Relaxed crystal structures

Mo2Ga2C (P63/mmc), relaxed in r2SCAN:
{"group": "P6_3/mmc", "cell": {"a": 3.048, "c": 17.96}, "sites": [["Mo", "4f", "1/3", "2/3", 0.0652], ["Ga", "4f", "1/3", "2/3", 0.6817], ["C", "2a", 0, 0, 0]]}

Mo3Co3C (Fd-3m), relaxed in r2SCAN:
{"group": "Fd-3m", "origin": 2, "cell": {"a": 11.054}, "sites": [["Mo", "48f", 0.4282, 0.125, 0.125], ["Co", "16c", 0, 0, 0], ["Co", "32e", 0.2047, 0.2047, 0.2047], ["C", "16d", 0.5, 0.5, 0.5]]}

Ta4MoC4 (I4/m), relaxed in r2SCAN:
{"group": "I4/m", "cell": {"a": 6.94, "c": 4.446}, "sites": [["Ta", "8h", 0.1938, 0.3929, 0], ["Mo", "2a", 0, 0, 0], ["C", "8h", 0.0986, 0.6996, 0]]}
